Relaxed crystal structures

Li3InCl6 (C2), relaxed in r2SCAN+rVV10:
{"group": "C2", "cell": {"a": 6.354, "b": 10.896, "c": 6.289, "beta": 109.63}, "sites": [["In", "2a", 0, 0, 0], ["Li", "2a", 0, 0.3351, 0], ["Li", "2b", 0, 0.1668, 0.5], ["Li", "2b", 0, 0.8323, 0.5], ["Cl", "4c", 0.2394, -0.0032, 0.7561], ["Cl", "4c", 0.2264, 0.1706, 0.2521], ["Cl", "4c", 0.2454, 0.839, 0.2507]]}

Li3InCl6 (C2/m), relaxed in r2SCAN+rVV10:
{"group": "C2/m", "cell": {"a": 6.272, "b": 10.882, "c": 12.509, "beta": 109.01}, "sites": [["In", "4i", 0.7538, 0, 0.125], ["Li", "4i", 0.2481, 0, 0.3744], ["Li", "8j", 0.2555, 0.3371, 0.3773], ["Cl", "2a", 0, 0, 0], ["Cl", "4g", 0, 0.3411, 0], ["Cl", "4i", 0.5191, 0, 0.2572], ["Cl", "8j", -0.0041, 0.1606, 0.2525], ["Cl", "2c", 0, 0, 0.5], ["Cl", "4h", 0, 0.3325, 0.5]]}

Li3InCl6 (P1), relaxed in r2SCAN+rVV10:
{"group": "P1", "cell": {"a": 6.255, "b": 6.26, "c": 11.879, "alpha": 84.98, "beta": 100.1, "gamma": 120.02}, "sites": [["In", "1a", 0.375, 0.667, 0.125], ["In", "1a", 0.6297, 0.3335, 0.8889], ["Li", "1a", 0.4607, -0.0064, 0.3815], ["Li", "1a", 0.1315, 0.3414, 0.3817], ["Li", "1a", 0.7896, 0.67, 0.3817], ["Li", "1a", 0.8806, -0.0006, 0.6414], ["Li", "1a", 0.2144, 0.6664, 0.6421], ["Li", "1a", 0.5384, 0.3324, 0.6154], ["Cl", "1a", 0.3254, -0.0001, 0.006], ["Cl", "1a", 0.0028, 0.324, 0.006], ["Cl", "1a", 0.6778, 0.6769, 0.0057], ["Cl", "1a", 0.7393, -0.0134, 0.2567], ["Cl", "1a", 0.0999, 0.6692, 0.2567], ["Cl", "1a", 0.4182, 0.3484, 0.2585], ["Cl", "1a", 0.1638, -0.0026, 0.5037], ["Cl", "1a", 0.5033, 0.6733, 0.5107], ["Cl", "1a", 0.8384, 0.3351, 0.5032], ["Cl", "1a", 0.5863, 0.0157, 0.7543], ["Cl", "1a", 0.2638, 0.331, 0.7549], ["Cl", "1a", 0.9051, 0.6533, 0.755]]}

Li3InCl6 (Fmmm), relaxed in r2SCAN+rVV10:
{"group": "Fmmm", "cell": {"a": 7.257, "b": 10.204, "c": 22.175}, "sites": [["In", "8i", 0, 0, 0.0812], ["Li", "16j", 0.25, 0.25, 0.1666], ["Li", "8i", 0, 0, 0.2487], ["Cl", "8g", 0.2439, 0, 0], ["Cl", "16m", 0, 0.2395, 0.0905], ["Cl", "16n", 0.2455, 0, 0.169], ["Cl", "8c", 0, 0.25, 0.25]]}

CsLiInCl5 (P4/nmm), relaxed in r2SCAN+rVV10:
{"group": "P4/nmm", "origin": 2, "cell": {"a": 5.02, "c": 15.974}, "sites": [["Cs", "2c", 0.25, 0.25, 0.8222], ["Li", "2c", 0.25, 0.25, 0.0432], ["In", "2c", 0.25, 0.25, 0.3651], ["Cl", "2a", 0.75, 0.25, 0], ["Cl", "2c", 0.25, 0.25, 0.1906], ["Cl", "4f", 0.75, 0.25, 0.3295], ["Cl", "2c", 0.25, 0.25, 0.5103]]}

Li3InCl6 (Fmmm), relaxed in r2SCAN:
{"group": "Fmmm", "cell": {"a": 7.344, "b": 10.312, "c": 22.368}, "sites": [["In", "8i", 0, 0, 0.0816], ["Li", "16j", 0.25, 0.25, 0.1669], ["Li", "8i", 0, 0, 0.2487], ["Cl", "8g", 0.2388, 0, 0], ["Cl", "16m", 0, 0.237, 0.0917], ["Cl", "16n", 0.2436, 0, 0.1692], ["Cl", "8c", 0, 0.25, 0.25]]}

Li3InCl6 (C2/m), relaxed in PBEsol:
{"group": "C2/m", "cell": {"a": 6.422, "b": 11.016, "c": 6.326, "beta": 111.14}, "sites": [["In", "2a", 0, 0, 0], ["Li", "4h", 0, 0.1565, 0.5], ["Li", "2d", 0.5, 0, 0.5], ["Cl", "4i", 0.2359, 0, 0.7595], ["Cl", "8j", 0.2419, 0.1574, 0.2697]]}

Li3InCl6 (Fmmm), relaxed in PBEsol:
{"group": "Fmmm", "cell": {"a": 7.288, "b": 10.226, "c": 22.242}, "sites": [["In", "8i", 0, 0, 0.0818], ["Li", "16j", 0.25, 0.25, 0.1677], ["Li", "8i", 0, 0, 0.2483], ["Cl", "8g", 0.2399, 0, 0], ["Cl", "16m", 0, 0.2381, 0.0924], ["Cl", "16n", 0.2444, 0, 0.1696], ["Cl", "8c", 0, 0.25, 0.25]]}
